Relaxed structures from a DFT study of H2Se adsorbed on bare Mo(110)

They can include metastable forms and reference structures, such as a clean host or a free molecule. Learned potentials proposed many of the starting structures, and made any amorphous part.

A slab (H2Mo64Se), relaxed in r2SCAN+rVV10 with the first 32 atoms held:
67
Lattice="10.8912 0 0 -3.6304 10.2683 0 0 0 24" pbc="T T F"
Mo 0.908 1.284 5
Mo 3.63 1.284 5
Mo 6.353 1.284 5
Mo 9.076 1.284 5
Mo 0 3.851 5
Mo 2.723 3.851 5
Mo 5.446 3.851 5
Mo 8.168 3.851 5
Mo -0.908 6.418 5
Mo 1.815 6.418 5
Mo 4.538 6.418 5
Mo 7.261 6.418 5
Mo -1.815 8.985 5
Mo 0.908 8.985 5
Mo 3.63 8.985 5
Mo 6.353 8.985 5
Mo 0 0 7.223
Mo 2.723 0 7.223
Mo 5.446 0 7.223
Mo 8.168 0 7.223
Mo -0.908 2.567 7.223
Mo 1.815 2.567 7.223
Mo 4.538 2.567 7.223
Mo 7.261 2.567 7.223
Mo -1.815 5.134 7.223
Mo 0.908 5.134 7.223
Mo 3.63 5.134 7.223
Mo 6.353 5.134 7.223
Mo -2.723 7.701 7.223
Mo 0 7.701 7.223
Mo 2.723 7.701 7.223
Mo 5.446 7.701 7.223
Mo 3.623 1.259 9.429
Mo 0.003 3.854 9.443
Mo -0.895 6.424 9.439
Mo 1.819 6.417 9.441
Mo 7.282 6.426 9.434
Mo 3.633 8.981 9.441
Mo 0.905 1.285 9.454
Mo 6.349 1.282 9.469
Mo 9.074 1.284 9.451
Mo 2.731 3.844 9.462
Mo 5.436 3.864 9.476
Mo 8.163 3.857 9.465
Mo 4.55 6.415 9.462
Mo -1.822 8.981 9.452
Mo 0.912 8.984 9.454
Mo 6.352 8.984 9.456
Mo 2.716 0.011 11.593
Mo 8.163 0 11.596
Mo -0.893 2.548 11.584
Mo 7.328 2.504 11.623
Mo 1.794 2.583 11.579
Mo -1.805 5.131 11.598
Mo 0.901 5.123 11.585
Mo 0.011 7.681 11.569
Mo 2.73 7.699 11.582
Mo 5.447 7.706 11.579
Mo 8.16 7.702 11.572
Mo -3.612 10.266 11.594
Mo 1.839 10.264 11.595
Mo 4.502 2.525 11.657
Mo 3.566 5.178 11.65
Mo 6.367 5.151 11.657
H 4.186 0.857 12.73
H 7.738 4.254 12.676
Se 4.917 4.178 13.553

A slab (H2Mo64Se), relaxed in r2SCAN+rVV10 with the first 32 atoms held:
67
Lattice="10.8912 0 0 -3.6304 10.2683 0 0 0 24" pbc="T T F"
Mo 0.908 1.284 5
Mo 3.63 1.284 5
Mo 6.353 1.284 5
Mo 9.076 1.284 5
Mo 0 3.851 5
Mo 2.723 3.851 5
Mo 5.446 3.851 5
Mo 8.168 3.851 5
Mo -0.908 6.418 5
Mo 1.815 6.418 5
Mo 4.538 6.418 5
Mo 7.261 6.418 5
Mo -1.815 8.985 5
Mo 0.908 8.985 5
Mo 3.63 8.985 5
Mo 6.353 8.985 5
Mo 0 0 7.223
Mo 2.723 0 7.223
Mo 5.446 0 7.223
Mo 8.168 0 7.223
Mo -0.908 2.567 7.223
Mo 1.815 2.567 7.223
Mo 4.538 2.567 7.223
Mo 7.261 2.567 7.223
Mo -1.815 5.134 7.223
Mo 0.908 5.134 7.223
Mo 3.63 5.134 7.223
Mo 6.353 5.134 7.223
Mo -2.723 7.701 7.223
Mo 0 7.701 7.223
Mo 2.723 7.701 7.223
Mo 5.446 7.701 7.223
Mo 9.073 1.283 9.449
Mo 5.452 3.873 9.43
Mo 1.818 6.421 9.447
Mo 4.542 6.429 9.434
Mo -1.84 8.968 9.425
Mo 0.909 1.283 9.466
Mo 3.642 1.282 9.473
Mo 6.346 1.298 9.459
Mo 0.006 3.848 9.456
Mo 2.733 3.847 9.465
Mo 8.171 3.849 9.457
Mo -0.913 6.417 9.451
Mo 7.259 6.415 9.454
Mo 0.895 8.992 9.469
Mo 3.625 8.988 9.451
Mo 6.351 8.986 9.452
Mo 0.001 0.006 11.588
Mo 8.156 0.001 11.581
Mo -0.905 2.56 11.595
Mo 1.756 2.598 11.647
Mo 7.26 2.563 11.582
Mo 0.89 5.136 11.577
Mo 6.358 5.116 11.574
Mo 9.063 5.148 11.585
Mo 3.618 5.16 11.593
Mo -0.02 7.709 11.601
Mo 2.726 7.687 11.592
Mo 5.429 7.698 11.572
Mo 8.164 7.708 11.581
Mo -0.989 10.248 11.611
Mo 4.567 2.594 11.654
Mo 1.849 10.254 11.687
H 3.264 3.608 12.666
H 1.472 8.552 12.727
Se 3.972 0.965 13.541

A slab (H2Mo64Se), relaxed in rev-vdW-DF2 with the first 32 atoms held:
67
Lattice="10.9054 0 0 -3.6351 10.2817 0 0 0 24.0312" pbc="T T F"
Mo 0.909 1.286 5.007
Mo 3.635 1.286 5.007
Mo 6.361 1.286 5.007
Mo 9.088 1.286 5.007
Mo 0 3.856 5.007
Mo 2.727 3.856 5.007
Mo 5.453 3.856 5.007
Mo 8.179 3.856 5.007
Mo -0.909 6.426 5.007
Mo 1.817 6.426 5.007
Mo 4.544 6.426 5.007
Mo 7.27 6.426 5.007
Mo -1.817 8.997 5.007
Mo 0.909 8.997 5.007
Mo 3.635 8.997 5.007
Mo 6.361 8.997 5.007
Mo 0 0 7.232
Mo 2.727 0 7.232
Mo 5.453 0 7.232
Mo 8.179 0 7.232
Mo -0.909 2.57 7.232
Mo 1.817 2.57 7.232
Mo 4.544 2.57 7.232
Mo 7.27 2.57 7.232
Mo -1.817 5.141 7.232
Mo 0.909 5.141 7.232
Mo 3.635 5.141 7.232
Mo 6.361 5.141 7.232
Mo -2.727 7.711 7.232
Mo 0 7.711 7.232
Mo 2.727 7.711 7.232
Mo 5.453 7.711 7.232
Mo 0.915 1.281 9.465
Mo 3.635 1.3 9.456
Mo 6.364 1.284 9.465
Mo 9.086 1.286 9.463
Mo 0.001 3.854 9.461
Mo 2.726 3.857 9.461
Mo 5.453 3.854 9.469
Mo 8.179 3.857 9.469
Mo -0.909 6.411 9.457
Mo 1.811 6.43 9.465
Mo 4.546 6.425 9.463
Mo 7.267 6.427 9.465
Mo -1.808 8.993 9.476
Mo 0.899 9 9.476
Mo 3.639 8.993 9.458
Mo 6.358 8.999 9.458
Mo 5.479 0.013 11.568
Mo 10.88 0 11.603
Mo -0.907 2.567 11.6
Mo 1.816 2.574 11.604
Mo 4.546 2.578 11.599
Mo 7.268 2.574 11.604
Mo 0.91 5.137 11.603
Mo 3.634 5.144 11.6
Mo 6.363 5.138 11.604
Mo 9.086 5.133 11.599
Mo 2.751 7.711 11.602
Mo 5.444 7.714 11.608
Mo 8.153 7.698 11.568
Mo 4.552 10.279 11.607
Mo 2.679 0.043 11.657
Mo 0.047 7.668 11.656
Se -0.454 8.995 13.836
H -1.498 8.653 14.878
H 0.592 9.335 14.879

A slab (H2Mo64Se), relaxed in vdW-DF2 with the first 32 atoms held:
67
Lattice="11.1831 0 0 -3.7277 10.5435 0 0 0 24.6432" pbc="T T F"
Mo 0.932 1.318 5.134
Mo 3.727 1.318 5.134
Mo 6.523 1.318 5.134
Mo 9.319 1.318 5.134
Mo 0 3.954 5.134
Mo 2.796 3.954 5.134
Mo 5.592 3.954 5.134
Mo 8.387 3.954 5.134
Mo -0.932 6.59 5.134
Mo 1.864 6.59 5.134
Mo 4.66 6.59 5.134
Mo 7.456 6.59 5.134
Mo -1.864 9.226 5.134
Mo 0.932 9.226 5.134
Mo 3.727 9.226 5.134
Mo 6.523 9.226 5.134
Mo 0 0 7.417
Mo 2.796 0 7.417
Mo 5.592 0 7.417
Mo 8.387 0 7.417
Mo -0.932 2.636 7.417
Mo 1.864 2.636 7.417
Mo 4.66 2.636 7.417
Mo 7.456 2.636 7.417
Mo -1.864 5.272 7.417
Mo 0.932 5.272 7.417
Mo 3.727 5.272 7.417
Mo 6.523 5.272 7.417
Mo -2.796 7.907 7.417
Mo 0 7.907 7.417
Mo 2.796 7.907 7.417
Mo 5.592 7.907 7.417
Mo 0.939 1.312 9.71
Mo 3.726 1.33 9.704
Mo 6.527 1.316 9.708
Mo 9.318 1.319 9.707
Mo 0.001 3.952 9.706
Mo 2.795 3.955 9.706
Mo 5.592 3.951 9.713
Mo 8.387 3.956 9.713
Mo -0.93 6.578 9.705
Mo 1.857 6.595 9.71
Mo 4.661 6.588 9.707
Mo 7.452 6.591 9.708
Mo -1.852 9.223 9.725
Mo 0.92 9.228 9.725
Mo 3.732 9.222 9.702
Mo 6.519 9.229 9.702
Mo 5.625 0.02 11.859
Mo 11.157 0 11.897
Mo -0.929 2.633 11.897
Mo 1.865 2.636 11.9
Mo 4.666 2.645 11.896
Mo 7.455 2.642 11.902
Mo 0.93 5.272 11.9
Mo 3.725 5.275 11.897
Mo 6.524 5.266 11.902
Mo 9.313 5.263 11.896
Mo 2.821 7.907 11.897
Mo 5.583 7.91 11.904
Mo 8.354 7.887 11.86
Mo 4.668 10.541 11.903
Mo 2.744 0.05 11.96
Mo 0.05 7.858 11.958
Se -0.465 9.233 14.289
H -1.512 8.907 15.338
H 0.576 9.588 15.334

A slab (H2Mo64Se), relaxed in RPBE with the first 32 atoms held:
67
Lattice="10.9969 0 0 -3.6656 10.3679 0 0 0 24.2328" pbc="T T F"
Mo 0.917 1.297 5.049
Mo 3.665 1.297 5.049
Mo 6.415 1.297 5.049
Mo 9.164 1.297 5.049
Mo 0 3.888 5.049
Mo 2.749 3.888 5.049
Mo 5.499 3.888 5.049
Mo 8.247 3.888 5.049
Mo -0.917 6.48 5.049
Mo 1.833 6.48 5.049
Mo 4.582 6.48 5.049
Mo 7.331 6.48 5.049
Mo -1.833 9.072 5.049
Mo 0.917 9.072 5.049
Mo 3.665 9.072 5.049
Mo 6.415 9.072 5.049
Mo 0 0 7.293
Mo 2.749 0 7.293
Mo 5.499 0 7.293
Mo 8.247 0 7.293
Mo -0.917 2.592 7.293
Mo 1.833 2.592 7.293
Mo 4.582 2.592 7.293
Mo 7.331 2.592 7.293
Mo -1.833 5.184 7.293
Mo 0.917 5.184 7.293
Mo 3.665 5.184 7.293
Mo 6.415 5.184 7.293
Mo -2.749 7.776 7.293
Mo 0 7.776 7.293
Mo 2.749 7.776 7.293
Mo 5.499 7.776 7.293
Mo 0.924 1.291 9.55
Mo 3.665 1.31 9.54
Mo 6.418 1.294 9.548
Mo 9.163 1.296 9.545
Mo 0.001 3.886 9.544
Mo 2.748 3.89 9.544
Mo -0.916 6.465 9.54
Mo 1.825 6.485 9.55
Mo 4.584 6.479 9.545
Mo 7.328 6.482 9.548
Mo 3.669 9.069 9.54
Mo 6.411 9.075 9.54
Mo 5.499 3.887 9.551
Mo 8.247 3.889 9.551
Mo -1.823 9.067 9.56
Mo 0.907 9.076 9.56
Mo 5.526 0.013 11.662
Mo 10.974 0 11.696
Mo -0.916 2.589 11.694
Mo 1.831 2.594 11.697
Mo 4.582 2.599 11.691
Mo 7.331 2.596 11.697
Mo 0.918 5.181 11.697
Mo 3.665 5.187 11.694
Mo 6.415 5.18 11.697
Mo 9.163 5.176 11.691
Mo 2.773 7.775 11.696
Mo 5.491 7.778 11.7
Mo 8.22 7.763 11.662
Mo 4.59 10.365 11.7
Mo 2.705 0.037 11.76
Mo 0.044 7.738 11.759
Se -0.454 9.07 13.974
H -1.486 8.724 15.027
H 0.584 9.406 15.025

A slab (H2Mo64Se), relaxed in rev-vdW-DF2 with the first 32 atoms held:
67
Lattice="10.9054 0 0 -3.6351 10.2817 0 0 0 24.0312" pbc="T T F"
Mo 0.909 1.286 5.007
Mo 3.635 1.286 5.007
Mo 6.361 1.286 5.007
Mo 9.088 1.286 5.007
Mo 0 3.856 5.007
Mo 2.727 3.856 5.007
Mo 5.453 3.856 5.007
Mo 8.179 3.856 5.007
Mo -0.909 6.426 5.007
Mo 1.817 6.426 5.007
Mo 4.544 6.426 5.007
Mo 7.27 6.426 5.007
Mo -1.817 8.997 5.007
Mo 0.909 8.997 5.007
Mo 3.635 8.997 5.007
Mo 6.361 8.997 5.007
Mo 0 0 7.232
Mo 2.727 0 7.232
Mo 5.453 0 7.232
Mo 8.179 0 7.232
Mo -0.909 2.57 7.232
Mo 1.817 2.57 7.232
Mo 4.544 2.57 7.232
Mo 7.27 2.57 7.232
Mo -1.817 5.141 7.232
Mo 0.909 5.141 7.232
Mo 3.635 5.141 7.232
Mo 6.361 5.141 7.232
Mo -2.727 7.711 7.232
Mo 0 7.711 7.232
Mo 2.727 7.711 7.232
Mo 5.453 7.711 7.232
Mo 3.616 1.256 9.423
Mo 7.291 6.454 9.423
Mo 0.902 1.281 9.464
Mo 6.357 1.289 9.474
Mo 9.075 1.295 9.475
Mo 2.736 3.842 9.477
Mo 0 3.859 9.466
Mo 5.455 3.854 9.46
Mo 8.174 3.859 9.474
Mo -0.906 6.428 9.459
Mo 1.829 6.418 9.479
Mo 4.559 6.421 9.477
Mo -1.818 8.997 9.465
Mo 0.908 8.993 9.459
Mo 3.633 8.995 9.466
Mo 6.363 9.004 9.465
Mo 0 0.002 11.591
Mo 2.728 0.006 11.588
Mo 8.148 0.015 11.599
Mo 4.529 2.492 11.594
Mo 1.842 2.558 11.61
Mo 9.971 2.593 11.599
Mo -1.801 5.144 11.604
Mo 0.897 5.15 11.609
Mo 6.43 5.18 11.594
Mo 0.008 7.707 11.601
Mo 2.713 7.719 11.61
Mo 5.473 7.694 11.61
Mo 8.175 7.707 11.589
Mo 1.822 10.265 11.604
Mo 7.283 2.562 11.692
Mo 3.671 5.118 11.73
H 2.162 4.252 12.75
H 3.982 6.826 12.752
Se 5.493 3.827 13.524

A slab (H2Mo64Se), relaxed in vdW-DF2 with the first 32 atoms held:
67
Lattice="11.1831 0 0 -3.7277 10.5435 0 0 0 24.6432" pbc="T T F"
Mo 0.932 1.318 5.134
Mo 3.727 1.318 5.134
Mo 6.523 1.318 5.134
Mo 9.319 1.318 5.134
Mo 0 3.954 5.134
Mo 2.796 3.954 5.134
Mo 5.592 3.954 5.134
Mo 8.387 3.954 5.134
Mo -0.932 6.59 5.134
Mo 1.864 6.59 5.134
Mo 4.66 6.59 5.134
Mo 7.456 6.59 5.134
Mo -1.864 9.226 5.134
Mo 0.932 9.226 5.134
Mo 3.727 9.226 5.134
Mo 6.523 9.226 5.134
Mo 0 0 7.417
Mo 2.796 0 7.417
Mo 5.592 0 7.417
Mo 8.387 0 7.417
Mo -0.932 2.636 7.417
Mo 1.864 2.636 7.417
Mo 4.66 2.636 7.417
Mo 7.456 2.636 7.417
Mo -1.864 5.272 7.417
Mo 0.932 5.272 7.417
Mo 3.727 5.272 7.417
Mo 6.523 5.272 7.417
Mo -2.796 7.907 7.417
Mo 0 7.907 7.417
Mo 2.796 7.907 7.417
Mo 5.592 7.907 7.417
Mo 0.925 1.314 9.711
Mo 3.708 1.289 9.666
Mo 6.516 1.323 9.718
Mo 9.306 1.327 9.716
Mo 2.808 3.939 9.724
Mo 0.001 3.957 9.711
Mo 5.595 3.952 9.712
Mo 8.38 3.96 9.718
Mo -0.93 6.593 9.701
Mo 1.877 6.58 9.725
Mo 4.677 6.583 9.724
Mo 7.476 6.618 9.666
Mo -1.865 9.226 9.71
Mo 0.93 9.222 9.701
Mo 3.726 9.223 9.71
Mo 6.525 9.232 9.712
Mo 2.795 0.009 11.885
Mo 8.356 0.019 11.893
Mo 11.18 0.004 11.89
Mo 1.902 2.62 11.907
Mo 4.641 2.559 11.905
Mo 10.222 2.658 11.893
Mo -1.848 5.28 11.897
Mo 0.911 5.285 11.903
Mo 6.589 5.314 11.905
Mo 0.012 7.9 11.897
Mo 2.776 7.922 11.904
Mo 5.62 7.879 11.907
Mo 8.379 7.905 11.886
Mo 1.864 10.527 11.897
Mo 7.487 2.614 11.988
Mo 3.754 5.255 12.027
H 2.194 4.373 13.043
H 4.063 7.018 13.044
Se 5.708 3.871 13.889

A slab (H2Mo64Se), relaxed in RPBE with the first 32 atoms held:
67
Lattice="10.9969 0 0 -3.6656 10.3679 0 0 0 24.2328" pbc="T T F"
Mo 0.917 1.297 5.049
Mo 3.665 1.297 5.049
Mo 6.415 1.297 5.049
Mo 9.164 1.297 5.049
Mo 0 3.888 5.049
Mo 2.749 3.888 5.049
Mo 5.499 3.888 5.049
Mo 8.247 3.888 5.049
Mo -0.917 6.48 5.049
Mo 1.833 6.48 5.049
Mo 4.582 6.48 5.049
Mo 7.331 6.48 5.049
Mo -1.833 9.072 5.049
Mo 0.917 9.072 5.049
Mo 3.665 9.072 5.049
Mo 6.415 9.072 5.049
Mo 0 0 7.293
Mo 2.749 0 7.293
Mo 5.499 0 7.293
Mo 8.247 0 7.293
Mo -0.917 2.592 7.293
Mo 1.833 2.592 7.293
Mo 4.582 2.592 7.293
Mo 7.331 2.592 7.293
Mo -1.833 5.184 7.293
Mo 0.917 5.184 7.293
Mo 3.665 5.184 7.293
Mo 6.415 5.184 7.293
Mo -2.749 7.776 7.293
Mo 0 7.776 7.293
Mo 2.749 7.776 7.293
Mo 5.499 7.776 7.293
Mo 0.909 1.292 9.547
Mo 3.647 1.266 9.505
Mo 0 3.891 9.549
Mo 5.501 3.887 9.545
Mo -0.912 6.482 9.542
Mo 7.353 6.508 9.505
Mo -1.833 9.072 9.548
Mo 0.916 9.067 9.542
Mo 3.663 9.071 9.548
Mo 6.416 9.08 9.549
Mo 6.408 1.3 9.557
Mo 9.15 1.306 9.558
Mo 2.759 3.873 9.559
Mo 8.242 3.893 9.557
Mo 1.845 6.471 9.563
Mo 4.598 6.475 9.559
Mo 0.001 0.001 11.684
Mo 2.75 0.008 11.68
Mo 8.214 0.017 11.691
Mo 4.567 2.519 11.696
Mo 1.861 2.583 11.702
Mo 10.053 2.616 11.691
Mo -1.817 5.187 11.696
Mo 0.908 5.192 11.704
Mo 6.479 5.221 11.696
Mo 0.01 7.77 11.694
Mo 2.739 7.781 11.705
Mo 5.517 7.755 11.702
Mo 8.241 7.771 11.681
Mo 1.837 10.353 11.696
Mo 7.342 2.584 11.789
Mo 3.701 5.161 11.831
H 2.174 4.292 12.843
H 4.009 6.888 12.844
Se 5.554 3.849 13.641
